Relaxed surfaces of Sr4Ir6O19 (I23)

Miller indices refer to the conventional cell with roughly a = 9.2 Å. A slab's termination, or an adsorbate's site, needn't be the most stable one. Unless it was free, the lattice is the bulk crystal's, which may come from another functional.

A (100) slab (18 Ir, 57 O and 12 Sr atoms), relaxed in PBEsol:
87
Lattice="9.2491 0 0 0 9.2491 0 0 0 30.0797" pbc="T T F"
O 6.152 0.06 7.802
O 3.097 9.189 7.802
Ir 4.625 0 8.732
O 4.637 1.881 8.908
O 4.612 7.368 8.908
O 4.625 4.625 9.119
Sr 7.679 1.317 9.349
Sr 1.57 7.932 9.349
O 9.211 3.357 10.246
O 0.038 5.892 10.246
O 2.656 3.095 10.348
Ir 4.586 3.124 10.327
Ir 4.664 6.125 10.327
O 6.593 6.154 10.348
O 5.876 0.015 10.387
O 6.532 3.169 10.38
O 2.717 6.08 10.38
O 3.374 9.234 10.387
O 0 0 10.485
Ir 1.498 4.588 10.496
Ir 7.751 4.661 10.496
O 4.625 4.625 11.621
O 4.577 1.929 11.84
O 4.672 7.32 11.84
Ir 4.625 0 11.874
Sr 1.419 1.363 11.905
Sr 7.831 7.886 11.905
O 1.525 4.624 12.378
O 7.724 4.625 12.378
O 6.105 0.043 13.118
O 3.144 9.206 13.118
O 9.238 2.707 13.533
O 0.011 6.542 13.533
Ir 0 4.625 13.557
O 0 0 13.702
Sr 5.947 3.197 13.672
Sr 3.302 6.052 13.672
Ir 3.16 0 15.04
Ir 6.089 0 15.04
O 4.625 1.352 15.04
Ir 0 1.477 15.04
O 1.911 1.469 15.014
O 1.298 4.625 15.04
O 4.625 4.625 15.04
O 7.951 4.625 15.04
Ir 0 7.772 15.04
O 7.338 7.78 15.014
O 4.625 7.897 15.04
O 7.338 1.469 15.066
O 1.911 7.78 15.066
O 0 0 16.378
Sr 3.302 3.197 16.407
Sr 5.947 6.052 16.407
O 0.011 2.707 16.546
Ir 0 4.625 16.523
O 9.238 6.542 16.546
O 3.144 0.043 16.962
O 6.105 9.206 16.962
O 1.525 4.625 17.702
O 7.724 4.624 17.702
Ir 4.625 0 18.206
Sr 7.831 1.363 18.175
O 4.672 1.929 18.24
O 4.577 7.32 18.24
Sr 1.419 7.886 18.175
O 4.625 4.625 18.459
O 0 0 19.594
Ir 7.751 4.588 19.584
Ir 1.498 4.661 19.584
O 3.374 0.015 19.693
O 6.593 3.095 19.731
O 2.717 3.169 19.7
O 6.532 6.08 19.7
O 2.656 6.154 19.731
O 5.876 9.234 19.693
Ir 4.664 3.124 19.753
O 0.038 3.357 19.834
O 9.211 5.892 19.834
Ir 4.586 6.125 19.753
Sr 1.57 1.317 20.731
Sr 7.679 7.932 20.731
O 4.625 4.625 20.961
O 4.612 1.881 21.172
O 4.637 7.368 21.172
Ir 4.625 0 21.347
O 3.097 0.06 22.278
O 6.152 9.189 22.278

A (110) slab (12 Ir, 38 O and 8 Sr atoms), relaxed in PBEsol with the first 22 atoms held:
58
Lattice="8.0099 0 0 -2.67 7.5518 0 0 0 28.4847" pbc="T T F"
O 0.721 5.15 12.008
O 0 0 12.322
Sr 2.365 0 12.322
Sr -0.788 2.23 12.322
O 1.901 2.689 12.322
O 3.439 4.863 12.322
O 4.616 2.396 12.637
Ir 1.818 4.378 13.366
O 0.259 3.688 14.245
O 1.946 6.081 14.24
Sr 4.552 6.437 14.253
Ir 4.488 2.49 14.549
O 3.391 0.928 14.559
O 5.599 4.043 14.555
O 6.109 1.344 14.651
O 2.929 3.597 14.708
O -0.769 6.208 14.651
Ir -0.852 4.459 15.592
Ir 0.852 6.868 15.592
O 7.755 0.184 16.477
O 4.571 2.432 16.534
O 0.769 5.12 16.534
O -0.817 2.441 7.595
O 2.916 0.198 7.926
O 5.961 4.797 8.044
O 4.502 2.418 8.182
O 0.571 5.078 8.172
Ir -1.019 6.35 8.193
O 0.267 0.009 8.423
Sr 1.436 2.253 8.389
Ir 6.171 3.082 8.922
Ir 4.393 0.705 9.068
O 6.023 1.414 9.935
O 2.416 3.959 9.94
O 2.026 6.595 9.968
O -0.245 3.414 10.062
Ir 0.85 5.061 10.084
O -0.733 6.212 10.083
O 3.244 1.468 10.388
O 5.112 3.882 10.391
Sr 4.524 6.384 10.424
Ir 3.539 3.18 11.269
Ir 6.185 1.279 16.645
O 2.419 7.285 16.619
O -0.753 2.862 16.676
Sr 1.904 2.69 16.938
O 5.985 5.297 16.856
O 2.448 0.063 17.006
Ir -1.778 6.926 17.882
O 5.848 1.458 18.626
Sr 5.032 3.912 18.576
O 2.794 4.049 18.553
Sr 1.72 6.015 18.65
O 0.794 1.055 18.887
O 4.526 6.733 18.874
O -0.838 6.006 19.164
Ir 7.185 0.903 19.85
O 7.014 1.261 21.503

A (310) slab (24 Ir, 76 O and 16 Sr atoms), relaxed in PBEsol with the first 56 atoms held:
116
Lattice="9.2491 0 0 -4.6245 14.624 0 0 0 29.3263" pbc="T T F"
Sr 1.365 4.123 12.139
O 3.16 8.425 12.137
O 6.089 8.427 12.131
O 0 8.973 12.317
Sr -1.365 13.761 12.473
O 4.621 3.857 12.624
Ir -3.149 10.237 12.738
Ir 3.149 10.237 12.738
O -0.003 1.993 12.852
Sr -1.365 6.713 13.002
O 0 11.5 13.159
Sr 5.99 1.727 13.337
O -3.16 12.047 13.345
O 3.16 12.049 13.338
O 4.628 6.635 13.55
Ir 4.625 13.224 13.734
O 4.625 9.816 14.001
O -1.909 9.771 14.126
Ir 0 9.77 14.137
O 1.909 9.777 14.128
O 1.332 0 14.2
O 4.625 0 14.2
O 7.917 0 14.2
O 6.534 4.847 14.273
O 2.715 4.853 14.275
Ir 4.625 4.854 14.263
O 0 4.808 14.399
Ir 0 1.4 14.667
O 0.003 7.989 14.851
O 1.464 2.577 15.056
O 7.785 2.575 15.062
Sr 1.365 12.897 15.064
O 4.625 3.124 15.241
Sr 3.259 7.911 15.398
O 4.621 12.631 15.548
Ir 1.475 4.387 15.663
Ir 7.774 4.387 15.663
O -0.003 10.767 15.777
Sr 3.259 0.864 15.927
O 4.625 5.651 16.084
O -1.464 6.199 16.263
O 1.464 6.197 16.269
Sr -3.259 10.501 16.261
O 0.003 0.785 16.474
Ir 0 7.375 16.658
O 0 3.966 16.926
O 2.715 3.921 17.051
Ir 4.625 3.921 17.062
O 6.534 3.927 17.053
O -1.332 8.774 17.125
O 1.332 8.774 17.125
O 4.625 8.774 17.125
O -2.715 13.622 17.197
O 2.715 13.628 17.199
Ir 4.625 13.628 17.188
O 0 13.583 17.324
O -0.308 3.82 7.682
O 1.697 1.926 8.44
O 7.261 1.895 8.419
Ir -0.126 2.187 8.457
O 4.478 1.663 8.554
O 1.443 14.188 9.205
O 9.067 0.307 9.402
Ir 6.002 1.288 9.695
Sr -1.438 4.801 9.701
Ir 3.027 1.632 9.766
O 0.004 9.612 9.824
O 5.975 3.249 10.218
O 3.06 3.472 10.249
O -0.076 2.775 10.306
Sr 1.347 7.716 10.71
Sr 2.798 12.898 10.66
Ir 4.589 4.419 10.826
O 0.109 12.49 10.825
O 4.542 1.113 10.978
O 3.337 5.949 11.092
O 5.933 5.885 11.072
O 7.22 0.947 11.231
Ir -0.047 1.004 11.182
O 1.901 0.976 11.16
Ir -0.028 10.731 11.218
O -0.002 5.865 11.252
O 1.932 10.67 11.28
O -1.916 10.765 11.382
O 4.606 10.672 11.537
Ir 4.649 7.245 11.775
O 4.651 13.852 11.926
Ir -0.015 10.198 17.537
O 4.59 2.099 17.703
Sr 6.064 6.945 17.739
O -1.474 11.305 18.032
O 1.468 11.334 18.029
O 4.637 11.948 18.178
Sr 7.945 2.073 18.301
O -0.081 6.825 18.423
Ir -1.501 13.134 18.597
Ir 1.481 13.196 18.621
O 4.713 4.967 18.737
Sr 3.283 9.922 18.672
Sr 1.169 4.745 18.98
O 4.621 14.312 19
O 3.193 0.343 19.178
O 6.159 0.447 19.163
Ir 4.654 1.559 19.553
O 0.35 2.765 19.709
O 0 12.806 19.773
O -2.737 12.723 19.981
O 2.731 12.674 19.956
O 5.878 2.982 20.086
Ir 4.618 12.635 20.144
Ir 4.213 3.932 20.273
O 4.579 10.891 20.54
Sr 1.401 1.046 20.694
O 2.939 4.973 20.867
O 3.79 2.126 21.137
O 4.661 13.724 21.549

A (211) slab (18 Ir, 57 O and 12 Sr atoms), relaxed in PBEsol with the first 34 atoms held:
87
Lattice="8.0099 0 0 0 13.0801 0 0 0 27.744" pbc="T T F"
O 2.415 1.918 11.65
O 7.755 2.385 11.748
O 2.929 10.848 11.831
Ir 4.488 9.81 12.247
Ir 7.158 12.037 12.166
O 3.391 4.303 12.492
O 0.769 0 12.651
Ir 6.192 2.227 12.85
O 6.06 0.315 12.939
O 6.109 4.212 12.908
O 6.109 8.868 12.908
O 3.391 8.462 13.037
Sr 7.222 6.54 13.794
O 7.286 11.162 13.869
O 4.571 2.328 13.996
O 4.616 6.225 13.96
O 4.571 10.752 13.996
Ir 4.488 4.313 14.054
Sr 1.882 1.931 14.225
Sr 1.882 11.149 14.225
O 1.901 6.54 14.253
O 7.286 2.233 14.415
Ir 3.522 7.583 14.738
Ir 6.192 9.81 14.657
O 7.755 8.777 15.07
O 2.929 4.155 15.161
O 2.67 0 15.34
Sr 5.035 0 15.34
O 0.259 4.618 15.252
O 5.085 8.458 15.426
O 2.415 8.925 15.524
O 5.599 4.308 15.607
Ir 1.818 5.497 15.942
Ir 7.158 3.27 16.023
O 1.222 3.294 6.99
O 3.095 4.811 8.137
Ir 1.997 3.322 8.532
O 3.514 7.439 8.467
O 1.439 9.753 8.788
Ir 4.424 5.848 8.854
O 3.519 2.246 9.16
Ir 3.276 9.106 9.161
O 3.541 11.001 9.191
O 0.82 2.045 9.296
O 6.018 6.602 9.336
O 4.842 4.483 10.073
Ir 1.879 10.946 10.215
O 2.026 12.839 10.205
Sr 4.569 0.038 10.28
O 1.878 4.301 10.299
O 7.198 0.035 10.518
Sr 7.267 4.637 10.632
Sr 7.086 8.5 10.563
O 4.547 8.781 10.57
Ir 3.5 3.268 10.84
Ir 0.824 1.059 10.939
O 0.23 10.724 11.206
O 5.074 2.218 11.295
O 5.606 11.142 11.447
O 0.111 6.638 11.6
Sr 2.459 6.474 11.767
O 6.053 10.929 16.247
O 3.401 6.555 16.416
O 0.6 6.841 16.579
O 6.009 1.888 16.704
O 0.723 2.378 16.742
Ir 0.86 8.764 16.691
O 0.678 10.716 16.914
Sr 1.938 0.141 17.568
O 1.934 4.681 17.704
O 7.201 8.864 17.66
O 7.269 4.107 17.751
O 4.604 0.165 17.88
Sr 4.513 4.493 17.926
Sr 4.526 8.304 17.921
Ir 6.98 10.867 17.907
O 1.908 8.554 18.171
O 7.231 12.712 18.167
Ir 6.018 1.218 18.495
Ir 0.883 3.273 18.588
O 5.431 6.412 18.729
O 2.327 2.226 18.785
Sr 7.683 6.425 18.802
O 7.66 1.897 19.15
O 5.964 10.427 19.269
O 5.051 2.4 19.398
O 0.608 4.368 19.967
